Relaxed structures from a DFT study of Cl on O's site next to N on O's site in ZrO2 (P21/c)

They can include metastable forms and reference structures, such as a clean host or a free molecule. Learned potentials proposed many of the starting structures, and made any amorphous part.

A periodic cell (ClNO94Zr48), relaxed in HSE06:
144
Lattice="-4.2653 -10.3944 -5.2491 4.2653 -10.3944 5.2491 -11.1837 5.1972 5.2491" pbc="T T T"
Zr -3.353 -10.17 -3.727
O -4.938 -9.089 -2.768
O -4.47 -11.759 -2.497
O -4.516 -6.58 -2.524
O -2.619 -14.714 -1.819
O -7.765 -9.536 -1.838
O -2.623 -9.533 -1.823
O -2.78 -4.499 -1.757
Zr -6.052 -10.611 -1.545
Zr -6.103 -5.495 -1.543
Zr -3.806 -13.22 -1.075
Zr -8.969 -8.049 -1.113
Zr -3.815 -8.032 -1.097
O -2.078 -17.318 -0.824
O -7.231 -12.112 -0.824
O -2.092 -12.111 -0.799
O -7.259 -6.96 -0.797
O -2.071 -6.978 -0.81
O -12.413 -6.893 -0.795
O -0.176 -19.453 -0.142
O -5.389 -14.34 -0.116
O -0.231 -14.317 -0.107
O -5.383 -9.151 -0.126
O -10.544 -9.121 -0.118
O -0.223 -9.144 -0.115
O -5.515 -4.044 -0.077
O -0.226 -3.964 -0.078
O -10.559 -3.932 -0.113
O -4.916 -11.666 0.121
O -10.072 -6.459 0.114
O -4.915 -6.502 0.113
O -3.068 -13.888 0.805
O -8.212 -8.689 0.804
O -3.054 -8.695 0.805
O -13.34 -3.46 0.815
O -8.247 -3.478 0.806
O -3.089 -3.477 0.769
Zr -1.349 -17.979 1.083
Zr -6.485 -12.763 1.094
Zr -1.348 -12.771 1.081
Zr -11.638 -7.573 1.096
Zr -6.492 -7.588 1.104
Zr -1.333 -7.6 1.105
Zr -11.614 -2.372 1.119
Zr -6.509 -2.346 1.112
Zr -1.318 -2.449 1.186
Zr -4.274 -15.378 1.526
Zr -9.399 -10.172 1.538
Zr -4.241 -10.187 1.537
Zr 0.927 -10.181 1.495
Zr -9.398 -4.98 1.525
Zr -4.25 -4.999 1.535
Zr 0.91 -4.996 1.527
Zr -4.273 0.163 1.469
Zr 0.894 -15.374 1.556
O -2.576 -16.516 1.813
O -7.693 -11.283 1.832
O -2.546 -11.292 1.824
O -12.833 -6.076 1.823
O -7.677 -6.075 1.814
O -2.527 -6.093 1.82
O -7.713 -0.863 1.838
O -2.504 -0.911 1.753
O -5.84 -14.255 2.501
O -0.788 -14.293 2.513
O -5.83 -9.061 2.508
O -0.633 -9.072 2.513
O -10.972 -9.047 2.514
O -10.971 -3.859 2.516
O -5.811 -3.858 2.517
O -0.679 -3.877 2.528
O -5.832 1.319 2.496
O -5.37 -16.946 2.744
O -0.22 -11.776 2.681
O -10.504 -11.7 2.747
O -5.371 -11.73 2.742
O -10.511 -6.535 2.74
O -5.355 -6.536 2.735
O -0.204 -6.537 2.746
O -10.529 -1.324 2.756
O -5.378 -1.326 2.759
O -3.538 -14.751 3.43
O -8.652 -14.694 3.42
O 1.69 -9.563 3.434
O -8.655 -9.524 3.449
O -3.508 -9.516 3.436
O -8.656 -4.322 3.447
O -3.487 -4.315 3.412
O -8.661 0.914 3.435
Zr -6.934 -15.807 3.727
Zr -12.073 -10.596 3.731
Zr -6.91 -10.59 3.724
Zr -1.763 -10.637 3.737
Zr -12.076 -5.417 3.718
Zr -6.93 -5.408 3.719
Zr -1.784 -5.437 3.731
Zr -12.14 -0.226 3.737
Zr -6.938 -0.197 3.713
Cl 2.387 -12.471 3.913
Zr -4.693 -2.813 4.132
Zr 0.118 -13.297 4.18
Zr -4.703 -13.22 4.155
Zr -9.771 -13.135 4.16
Zr -9.836 -8.007 4.158
Zr -4.688 -8.018 4.151
Zr 0.465 -8.028 4.151
Zr -9.852 -2.804 4.152
Zr -9.859 2.397 4.16
O -3.028 -12.118 4.432
O -8.095 -6.955 4.41
O -8.131 -1.699 4.435
O -8.093 -12.087 4.465
O -2.98 -6.911 4.451
O -6.272 -9.112 5.141
O -1.122 -9.103 5.12
O -6.261 -3.918 5.12
N -0.673 -11.704 5.33
O -10.938 -6.453 5.347
O -5.783 -6.446 5.347
O -10.948 -11.635 5.37
O -5.8 -11.64 5.378
O -0.646 -6.472 5.361
O -10.965 -1.271 5.373
O -5.8 -1.244 5.361
O -11.023 3.979 5.369
O 1.225 -8.711 6.016
O -3.927 -3.471 6.025
O -3.949 -8.667 6.058
O -9.117 -8.618 6.116
O -9.124 -3.398 6.071
O -9.11 1.741 6.058
Zr -2.215 -7.595 6.345
Zr -7.371 -7.541 6.341
Zr -7.375 -2.336 6.308
Zr -5.084 -4.978 6.734
Zr -5.155 -10.154 6.79
O -8.422 -5.868 6.883
O -8.561 -11.252 7.058
O -3.395 -6.064 7.058
O -8.542 -0.843 7.058
O -6.645 -3.785 7.721
O -6.723 -9.033 7.773
O -6.188 -6.481 7.973
Zr -7.64 -5.16 8.857

A periodic cell (ClNO94Zr48, charge -1, net moment 1 μB), relaxed in HSE06:
144
Lattice="-4.2653 -10.3944 -5.2491 4.2653 -10.3944 5.2491 -11.1837 5.1972 5.2491" pbc="T T T"
Zr -3.383 -10.196 -3.77
O -4.957 -9.095 -2.772
O -4.49 -11.754 -2.482
O -4.489 -6.588 -2.539
O -2.618 -14.717 -1.817
O -7.77 -9.53 -1.844
O -2.635 -9.547 -1.805
O -2.753 -4.535 -1.795
Zr -6.047 -10.615 -1.545
Zr -6.048 -5.45 -1.531
Zr -3.809 -13.225 -1.08
Zr -8.957 -8.024 -1.1
Zr -3.807 -8.036 -1.109
O -2.086 -17.314 -0.82
O -7.239 -12.104 -0.816
O -2.092 -12.118 -0.803
O -7.241 -6.955 -0.793
O -2.056 -6.995 -0.818
O -12.394 -6.91 -0.808
O -0.192 -19.404 -0.145
O -5.39 -14.341 -0.117
O -0.228 -14.311 -0.128
O -5.386 -9.151 -0.13
O -0.224 -9.15 -0.106
O -10.532 -9.121 -0.118
O -0.246 -3.993 -0.08
O -10.549 -3.938 -0.118
O -5.666 -4.003 0.015
O -4.923 -11.665 0.122
O -10.065 -6.458 0.121
O -4.895 -6.503 0.12
O -3.132 -3.497 0.747
O -3.076 -13.879 0.805
O -8.207 -8.683 0.808
O -3.062 -8.686 0.812
O -13.335 -3.467 0.798
O -8.29 -3.422 0.857
Zr -1.343 -17.969 1.093
Zr -6.484 -12.766 1.097
Zr -1.345 -12.769 1.087
Zr -11.649 -7.573 1.093
Zr -6.49 -7.568 1.095
Zr -1.336 -7.599 1.103
Zr -11.614 -2.38 1.107
Zr -6.526 -2.374 1.137
Zr -1.289 -2.414 1.148
Zr -4.259 -15.378 1.54
Zr 0.906 -15.382 1.529
Zr -9.399 -10.171 1.532
Zr -4.257 -10.178 1.523
Zr 0.932 -10.189 1.518
Zr -9.409 -4.981 1.538
Zr -4.263 -4.994 1.539
Zr 0.904 -4.993 1.522
Zr -4.261 0.194 1.511
O -2.573 -16.51 1.821
O -7.682 -11.274 1.827
O -2.565 -11.281 1.816
O -12.823 -6.071 1.818
O -7.681 -6.058 1.817
O -2.528 -6.087 1.818
O -2.548 -0.922 1.759
O -7.71 -0.849 1.834
O -0.805 -14.316 2.448
O -5.839 -14.249 2.504
O -5.828 -9.056 2.507
O -0.649 -9.072 2.517
O -10.969 -9.047 2.505
O -10.978 -3.86 2.521
O -0.668 -3.872 2.523
O -5.826 1.333 2.5
O -5.827 -3.853 2.561
O -5.366 -16.938 2.749
O -0.274 -11.78 2.719
O -10.501 -11.699 2.74
O -5.362 -11.727 2.749
O -10.51 -6.533 2.745
O -5.365 -6.535 2.737
O -0.205 -6.542 2.747
O -5.375 -1.327 2.744
O -10.52 -1.333 2.754
O -8.645 -14.702 3.417
O -3.536 -14.725 3.438
O -8.658 -9.527 3.448
O -3.505 -9.515 3.428
O -3.489 -4.312 3.418
O -8.668 0.899 3.446
O 1.671 -9.58 3.464
O -8.668 -4.335 3.467
Zr -6.935 -15.811 3.726
Zr -12.074 -10.597 3.726
Zr -6.91 -10.589 3.727
Zr -1.79 -10.63 3.712
Zr -12.094 -5.413 3.719
Zr -6.935 -5.407 3.73
Zr -1.78 -5.431 3.723
Zr -12.13 -0.23 3.723
Zr -6.962 -0.185 3.716
Cl 2.32 -12.483 3.872
Zr -4.697 -2.806 4.144
Zr 0.118 -13.433 4.175
Zr -4.7 -13.216 4.159
Zr -9.776 -13.145 4.154
Zr -9.84 -8.004 4.152
Zr -4.694 -8.011 4.151
Zr 0.47 -8.038 4.152
Zr -9.858 -2.807 4.163
Zr -9.912 2.453 4.192
O -8.084 -12.097 4.446
O -2.979 -12.13 4.446
O -8.093 -6.961 4.406
O -2.974 -6.919 4.441
O -8.122 -1.72 4.435
O -6.271 -9.107 5.14
O -1.116 -9.146 5.127
O -6.265 -3.922 5.141
O -5.779 -6.445 5.335
N -11.043 3.979 5.336
O -0.687 -11.679 5.364
O -10.945 -11.625 5.355
O -5.798 -11.63 5.374
O -10.937 -6.457 5.363
O -0.651 -6.477 5.365
O -10.956 -1.283 5.377
O -5.801 -1.247 5.363
O 1.209 -8.695 6.04
O -3.929 -3.465 6.031
O -3.946 -8.664 6.052
O -9.116 -8.619 6.103
O -9.131 -3.399 6.091
O -9.107 1.731 6.064
Zr -2.218 -7.586 6.344
Zr -7.374 -7.54 6.343
Zr -7.374 -2.348 6.323
Zr -5.095 -4.976 6.739
Zr -5.155 -10.144 6.808
O -8.424 -5.87 6.88
O -8.541 -11.256 7.027
O -3.388 -6.059 7.047
O -8.542 -0.847 7.058
O -6.639 -3.791 7.738
O -6.724 -9.028 7.773
O -6.176 -6.485 7.93
Zr -7.622 -5.209 8.911

A periodic cell (ClNO94Zr48), relaxed in DD-r2SCAN (20.6% exact exchange):
144
Lattice="-4.2734 -10.3983 -5.2344 4.2734 -10.3983 5.2344 -11.1317 5.1992 5.2344" pbc="T T T"
Zr -3.362 -10.178 -3.714
O -4.943 -9.088 -2.752
O -4.461 -11.762 -2.497
O -4.508 -6.582 -2.522
O -2.638 -14.745 -1.791
O -7.767 -9.561 -1.81
O -2.644 -9.562 -1.795
O -2.795 -4.522 -1.733
Zr -6.041 -10.609 -1.538
Zr -6.092 -5.489 -1.535
Zr -3.802 -13.218 -1.072
Zr -8.951 -8.044 -1.107
Zr -3.81 -8.028 -1.093
O -2.057 -17.351 -0.844
O -7.198 -12.14 -0.84
O -2.072 -12.141 -0.819
O -7.225 -6.985 -0.814
O -2.05 -7.005 -0.83
O -12.364 -6.921 -0.813
O -0.184 -19.464 -0.131
O -5.383 -14.347 -0.108
O -0.239 -14.325 -0.099
O -5.377 -9.154 -0.117
O -10.523 -9.126 -0.109
O -0.231 -9.149 -0.107
O -5.504 -4.043 -0.069
O -0.233 -3.968 -0.071
O -10.538 -3.937 -0.105
O -4.897 -11.666 0.115
O -10.037 -6.46 0.109
O -4.895 -6.499 0.108
O -3.076 -13.866 0.825
O -8.206 -8.665 0.825
O -3.061 -8.669 0.826
O -8.24 -3.453 0.827
O -3.086 -3.459 0.781
O -13.319 -3.435 0.837
Zr -1.341 -17.989 1.082
Zr -6.463 -12.772 1.093
Zr -1.341 -12.779 1.078
Zr -11.602 -7.58 1.096
Zr -6.47 -7.594 1.104
Zr -1.324 -7.608 1.103
Zr -11.578 -2.378 1.118
Zr -6.489 -2.351 1.114
Zr -1.312 -2.452 1.182
Zr -4.259 -15.388 1.523
Zr -9.369 -10.18 1.534
Zr -4.227 -10.194 1.533
Zr 0.93 -10.192 1.492
Zr -9.368 -4.986 1.522
Zr -4.235 -5.005 1.53
Zr 0.91 -5.001 1.524
Zr -4.256 0.161 1.469
Zr 0.894 -15.384 1.553
O -2.477 -0.89 1.732
O -2.545 -16.495 1.788
O -7.647 -11.26 1.808
O -2.515 -11.267 1.796
O -12.773 -6.05 1.796
O -7.633 -6.052 1.792
O -2.497 -6.069 1.794
O -7.67 -0.841 1.816
O -5.822 -14.257 2.503
O -0.784 -14.293 2.513
O -5.811 -9.06 2.509
O -0.629 -9.072 2.513
O -10.939 -9.047 2.515
O -10.938 -3.858 2.517
O -5.793 -3.857 2.517
O -0.676 -3.873 2.528
O -5.814 1.323 2.498
O -5.339 -16.954 2.731
O -0.205 -11.78 2.669
O -10.459 -11.707 2.735
O -5.34 -11.735 2.73
O -10.466 -6.539 2.728
O -5.324 -6.539 2.723
O -0.188 -6.54 2.733
O -10.483 -1.327 2.744
O -5.348 -1.328 2.75
O -3.535 -14.78 3.443
O -8.634 -14.725 3.435
O 1.681 -9.595 3.447
O -3.504 -9.543 3.449
O -3.482 -4.338 3.423
O -8.637 -9.553 3.462
O -8.638 -4.348 3.462
O -8.642 0.888 3.451
Zr -6.901 -15.807 3.718
Zr -12.024 -10.594 3.722
Zr -6.878 -10.589 3.716
Zr -1.744 -10.633 3.728
Zr -12.028 -5.412 3.709
Zr -6.898 -5.405 3.713
Zr -1.765 -5.433 3.722
Zr -12.091 -0.22 3.728
Zr -6.904 -0.193 3.707
Cl 2.408 -12.497 3.866
Zr -4.677 -13.219 4.145
Zr -9.732 -13.136 4.149
Zr -9.794 -8.005 4.147
Zr -4.662 -8.015 4.141
Zr 0.478 -8.026 4.139
Zr -9.811 -2.8 4.143
Zr -4.666 -2.807 4.123
Zr -9.816 2.403 4.149
Zr 0.133 -13.293 4.17
O -2.983 -12.15 4.397
O -8.034 -12.12 4.431
O -8.04 -6.982 4.38
O -2.939 -6.937 4.419
O -8.073 -1.728 4.404
O -6.244 -9.117 5.135
O -1.107 -9.106 5.112
O -6.231 -3.921 5.115
N -0.648 -11.703 5.315
O -10.881 -6.453 5.326
O -0.617 -6.471 5.341
O -5.741 -6.446 5.328
O -5.758 -1.242 5.343
O -10.97 3.981 5.346
O -10.89 -11.637 5.35
O -5.758 -11.641 5.358
O -10.908 -1.267 5.353
O 1.227 -8.69 6.02
O -3.913 -3.445 6.033
O -9.085 -8.599 6.118
O -3.933 -8.646 6.063
O -9.096 -3.372 6.081
O -9.083 1.771 6.067
Zr -2.185 -7.601 6.329
Zr -7.328 -7.549 6.327
Zr -7.331 -2.343 6.295
Zr -5.047 -4.983 6.717
Zr -5.118 -10.163 6.772
O -8.355 -5.845 6.84
O -8.494 -11.229 7.019
O -3.341 -6.04 7.018
O -8.472 -0.813 7.015
O -6.603 -3.783 7.71
O -6.678 -9.038 7.757
O -6.137 -6.486 7.947
Zr -7.59 -5.162 8.841

A periodic cell (ClNO94Zr48, charge -1, net moment 1 μB), relaxed in DD-r2SCAN (20.6% exact exchange):
144
Lattice="-4.2734 -10.3983 -5.2344 4.2734 -10.3983 5.2344 -11.1317 5.1992 5.2344" pbc="T T T"
Zr -3.388 -10.205 -3.759
O -4.958 -9.094 -2.759
O -4.48 -11.758 -2.482
O -4.478 -6.59 -2.539
O -2.633 -14.748 -1.793
O -7.767 -9.552 -1.82
O -2.651 -9.576 -1.778
O -2.759 -4.559 -1.779
Zr -6.032 -10.613 -1.539
Zr -6.031 -5.443 -1.526
Zr -3.801 -13.224 -1.081
Zr -8.934 -8.02 -1.098
Zr -3.798 -8.032 -1.108
O -2.063 -17.345 -0.842
O -7.202 -12.131 -0.832
O -2.069 -12.148 -0.825
O -7.203 -6.976 -0.811
O -2.031 -7.022 -0.84
O -12.342 -6.937 -0.828
O -0.196 -19.415 -0.139
O -5.381 -14.348 -0.112
O -0.231 -14.32 -0.125
O -5.376 -9.153 -0.123
O -0.228 -9.157 -0.1
O -10.505 -9.126 -0.113
O -0.247 -3.997 -0.078
O -10.521 -3.942 -0.112
O -5.652 -4.009 0.024
O -4.899 -11.665 0.115
O -10.027 -6.458 0.112
O -4.87 -6.498 0.112
O -3.079 -13.859 0.82
O -8.195 -8.659 0.826
O -3.065 -8.662 0.829
O -3.123 -3.48 0.755
O -13.308 -3.443 0.817
O -8.277 -3.4 0.876
Zr -1.331 -17.98 1.089
Zr -6.458 -12.775 1.095
Zr -1.334 -12.777 1.081
Zr -11.608 -7.581 1.089
Zr -6.463 -7.575 1.092
Zr -1.323 -7.606 1.099
Zr -11.573 -2.387 1.104
Zr -6.502 -2.379 1.137
Zr -1.281 -2.417 1.141
Zr -4.24 -15.388 1.533
Zr 0.913 -15.392 1.522
Zr -9.364 -10.179 1.526
Zr -4.238 -10.185 1.518
Zr 0.938 -10.202 1.513
Zr -9.374 -4.988 1.532
Zr -4.244 -4.999 1.535
Zr 0.909 -4.999 1.514
Zr -4.243 0.191 1.506
O -2.522 -0.905 1.739
O -2.539 -16.492 1.795
O -7.632 -11.252 1.8
O -2.532 -11.259 1.788
O -2.495 -6.066 1.791
O -12.759 -6.047 1.791
O -7.633 -6.037 1.793
O -7.659 -0.824 1.809
O -0.795 -14.316 2.441
O -5.816 -14.251 2.504
O -5.806 -9.055 2.505
O -0.641 -9.072 2.516
O -10.932 -9.048 2.502
O -10.941 -3.86 2.519
O -0.66 -3.87 2.519
O -5.804 1.336 2.499
O -5.805 -3.851 2.561
O -5.331 -16.945 2.733
O -0.255 -11.78 2.701
O -10.452 -11.706 2.726
O -5.326 -11.733 2.734
O -10.46 -6.538 2.728
O -5.329 -6.537 2.723
O -0.184 -6.546 2.731
O -10.469 -1.337 2.739
O -5.341 -1.329 2.733
O -3.525 -14.752 3.447
O -8.623 -14.733 3.429
O -3.497 -9.542 3.438
O -3.479 -4.334 3.426
O -8.635 -9.557 3.458
O 1.666 -9.612 3.474
O -8.646 -4.363 3.479
O -8.644 0.873 3.459
Zr -6.897 -15.812 3.715
Zr -12.022 -10.595 3.713
Zr -6.874 -10.588 3.718
Zr -1.767 -10.628 3.701
Zr -12.041 -5.409 3.707
Zr -6.9 -5.405 3.723
Zr -1.756 -5.427 3.712
Zr -12.075 -0.226 3.71
Zr -6.923 -0.182 3.708
Cl 2.35 -12.513 3.813
Zr -4.669 -13.215 4.146
Zr -9.732 -13.146 4.141
Zr -9.794 -8.003 4.137
Zr -4.664 -8.009 4.138
Zr 0.486 -8.035 4.138
Zr -4.667 -2.801 4.134
Zr 0.138 -13.429 4.163
Zr -9.812 -2.804 4.151
Zr -9.862 2.456 4.175
O -2.935 -12.159 4.413
O -8.02 -12.131 4.408
O -8.032 -6.99 4.372
O -2.929 -6.943 4.407
O -8.061 -1.75 4.4
O -6.237 -9.112 5.131
O -1.098 -9.149 5.117
O -6.231 -3.925 5.133
O -0.663 -11.677 5.347
O -10.884 -11.628 5.333
O -10.876 -6.458 5.338
O -0.617 -6.476 5.342
O -5.733 -6.446 5.315
O -5.756 -1.245 5.343
N -10.989 3.982 5.316
O -5.751 -11.632 5.352
O -10.896 -1.281 5.353
O 1.216 -8.677 6.04
O -3.91 -3.44 6.037
O -9.079 -8.602 6.1
O -3.925 -8.642 6.055
O -9.099 -3.374 6.098
O -9.073 1.757 6.069
Zr -2.183 -7.593 6.325
Zr -7.328 -7.548 6.327
Zr -7.328 -2.356 6.307
Zr -5.054 -4.983 6.719
Zr -5.113 -10.154 6.786
O -8.353 -5.846 6.829
O -8.468 -11.235 6.983
O -3.331 -6.036 7.006
O -8.469 -0.819 7.013
O -6.593 -3.789 7.723
O -6.673 -9.035 7.752
O -6.123 -6.491 7.903
Zr -7.569 -5.21 8.889

A periodic cell (ClNO94Zr48), relaxed in r2SCAN:
144
Lattice="-4.2817 -10.4501 -5.2588 4.2817 -10.4501 5.2588 -11.1779 5.2251 5.2588" pbc="T T T"
Zr -3.37 -10.224 -3.733
O -4.961 -9.132 -2.765
O -4.469 -11.821 -2.507
O -4.517 -6.615 -2.532
O -2.645 -14.821 -1.795
O -7.792 -9.611 -1.814
O -2.65 -9.613 -1.798
O -2.802 -4.545 -1.738
Zr -6.058 -10.667 -1.543
Zr -6.109 -5.52 -1.541
Zr -3.817 -13.289 -1.08
Zr -8.983 -8.089 -1.114
Zr -3.825 -8.073 -1.1
O -2.064 -17.438 -0.852
O -7.223 -12.204 -0.847
O -2.079 -12.204 -0.827
O -12.406 -6.959 -0.822
O -7.25 -7.022 -0.822
O -2.057 -7.042 -0.837
O -0.188 -19.56 -0.131
O -5.406 -14.42 -0.11
O -0.243 -14.397 -0.1
O -10.564 -9.172 -0.111
O -5.399 -9.2 -0.118
O -0.235 -9.196 -0.108
O -5.529 -4.064 -0.07
O -10.579 -3.956 -0.106
O -0.236 -3.988 -0.074
O -4.911 -11.724 0.116
O -10.069 -6.491 0.111
O -4.909 -6.531 0.11
O -3.089 -13.933 0.832
O -8.236 -8.706 0.833
O -3.073 -8.71 0.834
O -8.27 -3.469 0.833
O -3.098 -3.475 0.789
O -13.367 -3.449 0.846
Zr -1.345 -18.074 1.09
Zr -6.485 -12.831 1.1
Zr -1.346 -12.839 1.085
Zr -11.642 -7.614 1.103
Zr -6.492 -7.627 1.111
Zr -1.329 -7.641 1.111
Zr -11.618 -2.386 1.125
Zr -6.511 -2.359 1.121
Zr -1.316 -2.459 1.187
Zr -4.278 -15.46 1.528
Zr -9.406 -10.226 1.539
Zr -4.246 -10.24 1.538
Zr 0.93 -10.239 1.497
Zr -9.405 -5.006 1.527
Zr -4.253 -5.025 1.536
Zr 0.91 -5.022 1.528
Zr -4.274 0.166 1.474
Zr 0.895 -15.456 1.559
O -2.489 -0.892 1.737
O -2.556 -16.574 1.793
O -7.677 -11.314 1.811
O -2.527 -11.321 1.8
O -12.82 -6.078 1.8
O -7.663 -6.08 1.796
O -2.508 -6.098 1.799
O -7.7 -0.843 1.821
O -0.794 -14.364 2.523
O -5.85 -14.327 2.514
O -10.984 -9.092 2.525
O -5.839 -9.104 2.52
O -0.637 -9.116 2.524
O -10.984 -3.877 2.528
O -5.82 -3.875 2.528
O -0.685 -3.892 2.539
O -5.841 1.329 2.508
O -5.358 -17.04 2.745
O -10.496 -11.766 2.749
O -5.359 -11.794 2.743
O -0.208 -11.838 2.682
O -10.503 -6.573 2.741
O -5.343 -6.572 2.737
O -0.188 -6.573 2.747
O -10.52 -1.335 2.758
O -5.366 -1.335 2.763
O -3.499 -4.363 3.444
O -3.551 -14.855 3.462
O -8.67 -14.802 3.456
O -8.671 -9.602 3.482
O -3.522 -9.594 3.47
O 1.684 -9.645 3.466
O -8.672 -4.371 3.481
O -8.676 0.89 3.471
Zr -6.928 -15.89 3.737
Zr -12.07 -10.65 3.742
Zr -1.754 -10.688 3.746
Zr -6.904 -10.645 3.735
Zr -1.774 -5.465 3.742
Zr -12.074 -5.444 3.729
Zr -6.925 -5.436 3.733
Zr -12.138 -0.225 3.747
Zr -6.932 -0.199 3.727
Cl 2.407 -12.555 3.888
Zr -4.69 -2.826 4.141
Zr 0.125 -13.361 4.188
Zr -4.7 -13.289 4.161
Zr -9.773 -13.206 4.167
Zr -4.686 -8.059 4.158
Zr 0.473 -8.07 4.156
Zr -9.836 -8.049 4.164
Zr -9.853 -2.818 4.16
Zr -9.857 2.41 4.166
O -8.068 -12.182 4.448
O -2.999 -12.212 4.413
O -8.075 -7.018 4.397
O -2.955 -6.975 4.435
O -8.108 -1.739 4.42
O -1.121 -9.153 5.135
O -6.264 -3.942 5.138
O -6.276 -9.163 5.158
N -0.654 -11.761 5.341
O -10.932 -11.694 5.377
O -5.781 -11.698 5.384
O -10.923 -6.486 5.353
O -5.765 -6.478 5.354
O -0.622 -6.503 5.367
O -10.951 -1.273 5.379
O -5.782 -1.248 5.369
O -11.012 4.004 5.372
O -3.954 -8.687 6.096
O 1.224 -8.731 6.052
O -9.124 -8.641 6.149
O -3.935 -3.46 6.066
O -9.135 -3.388 6.112
O -9.123 1.783 6.099
Zr -7.364 -2.35 6.326
Zr -7.361 -7.582 6.359
Zr -2.198 -7.636 6.361
Zr -5.076 -5.005 6.746
Zr -5.146 -10.209 6.802
O -8.396 -5.875 6.869
O -8.533 -11.283 7.048
O -3.362 -6.068 7.046
O -8.512 -0.815 7.044
O -6.64 -3.802 7.744
O -6.715 -9.083 7.792
O -6.166 -6.521 7.984
Zr -7.625 -5.191 8.885

A periodic cell (ClNO94Zr48, charge -1, net moment 1 μB), relaxed in r2SCAN:
144
Lattice="-4.2817 -10.4501 -5.2588 4.2817 -10.4501 5.2588 -11.1779 5.2251 5.2588" pbc="T T T"
Zr -3.395 -10.251 -3.777
O -4.975 -9.14 -2.773
O -4.486 -11.817 -2.492
O -4.491 -6.625 -2.549
O -2.64 -14.823 -1.796
O -7.793 -9.603 -1.825
O -2.657 -9.627 -1.78
O -2.784 -4.575 -1.77
Zr -6.05 -10.671 -1.544
Zr -6.065 -5.491 -1.535
Zr -3.815 -13.294 -1.087
Zr -8.973 -8.07 -1.104
Zr -3.813 -8.078 -1.115
O -2.069 -17.433 -0.849
O -7.228 -12.193 -0.84
O -2.074 -12.213 -0.83
O -2.044 -7.056 -0.845
O -12.385 -6.975 -0.836
O -7.235 -7.019 -0.82
O -0.199 -19.51 -0.14
O -5.403 -14.42 -0.112
O -0.236 -14.391 -0.12
O -10.55 -9.174 -0.113
O -5.4 -9.2 -0.124
O -0.232 -9.202 -0.102
O -10.564 -3.961 -0.111
O -0.255 -4.015 -0.078
O -5.653 -4.035 0.002
O -4.913 -11.724 0.116
O -10.061 -6.49 0.115
O -4.893 -6.533 0.112
O -3.09 -13.926 0.83
O -8.227 -8.702 0.834
O -3.078 -8.702 0.838
O -13.356 -3.456 0.826
O -3.137 -3.488 0.757
O -8.299 -3.422 0.876
Zr -1.334 -18.066 1.094
Zr -6.481 -12.833 1.102
Zr -1.338 -12.838 1.09
Zr -11.649 -7.615 1.098
Zr -6.487 -7.611 1.102
Zr -1.329 -7.64 1.106
Zr -11.614 -2.392 1.114
Zr -6.518 -2.386 1.135
Zr -1.283 -2.424 1.148
Zr -4.263 -15.459 1.537
Zr 0.908 -15.462 1.532
Zr -9.403 -10.227 1.532
Zr -4.257 -10.233 1.523
Zr 0.94 -10.246 1.516
Zr -9.411 -5.007 1.536
Zr -4.26 -5.019 1.535
Zr 0.908 -5.02 1.52
Zr -4.259 0.196 1.512
O -2.532 -0.906 1.745
O -2.553 -16.572 1.796
O -7.663 -11.307 1.807
O -2.54 -11.31 1.792
O -12.806 -6.075 1.797
O -7.664 -6.067 1.797
O -2.505 -6.092 1.794
O -7.69 -0.832 1.812
O -0.805 -14.387 2.47
O -5.845 -14.321 2.515
O -10.978 -9.093 2.516
O -5.834 -9.1 2.516
O -0.65 -9.118 2.526
O -10.986 -3.878 2.53
O -0.669 -3.889 2.532
O -5.833 1.342 2.51
O -5.831 -3.873 2.561
O -5.35 -17.032 2.746
O -10.49 -11.765 2.74
O -5.344 -11.792 2.748
O -0.251 -11.843 2.719
O -10.497 -6.571 2.743
O -5.348 -6.571 2.735
O -0.185 -6.579 2.745
O -5.358 -1.338 2.742
O -10.508 -1.343 2.754
O -8.657 -14.808 3.448
O -3.494 -4.357 3.443
O -3.543 -14.829 3.465
O 1.67 -9.659 3.491
O -8.669 -9.606 3.479
O -3.516 -9.594 3.46
O -8.68 -4.384 3.496
O -8.679 0.873 3.479
Zr -6.925 -15.895 3.735
Zr -12.067 -10.652 3.735
Zr -1.777 -10.68 3.719
Zr -6.899 -10.644 3.738
Zr -1.765 -5.458 3.731
Zr -12.086 -5.441 3.729
Zr -6.927 -5.436 3.739
Zr -12.124 -0.23 3.732
Zr -6.952 -0.19 3.725
Cl 2.354 -12.568 3.838
Zr -4.689 -2.82 4.147
Zr 0.134 -13.481 4.176
Zr -4.693 -13.286 4.164
Zr -9.771 -13.215 4.159
Zr -4.689 -8.052 4.155
Zr 0.482 -8.079 4.155
Zr -9.835 -8.047 4.156
Zr -9.855 -2.822 4.166
Zr -9.905 2.466 4.193
O -8.055 -12.19 4.43
O -2.943 -12.225 4.426
O -8.067 -7.026 4.39
O -2.945 -6.981 4.422
O -8.097 -1.76 4.417
O -1.112 -9.195 5.14
O -6.269 -9.158 5.154
O -6.262 -3.945 5.151
O -5.755 -6.477 5.339
N -11.028 4.004 5.341
O -10.925 -11.684 5.36
O -5.773 -11.69 5.379
O -0.649 -11.735 5.361
O -10.917 -6.49 5.366
O -0.623 -6.508 5.367
O -10.94 -1.285 5.379
O -5.779 -1.251 5.367
O -3.947 -8.683 6.087
O 1.212 -8.717 6.072
O -9.119 -8.643 6.135
O -3.93 -3.456 6.066
O -9.137 -3.39 6.127
O -9.114 1.769 6.102
Zr -7.36 -2.361 6.337
Zr -7.359 -7.582 6.358
Zr -2.198 -7.628 6.356
Zr -5.081 -5.003 6.746
Zr -5.14 -10.2 6.817
O -8.394 -5.877 6.86
O -8.512 -11.286 7.021
O -3.351 -6.064 7.034
O -8.509 -0.821 7.043
O -6.71 -9.077 7.788
O -6.628 -3.807 7.754
O -6.15 -6.524 7.939
Zr -7.602 -5.235 8.932
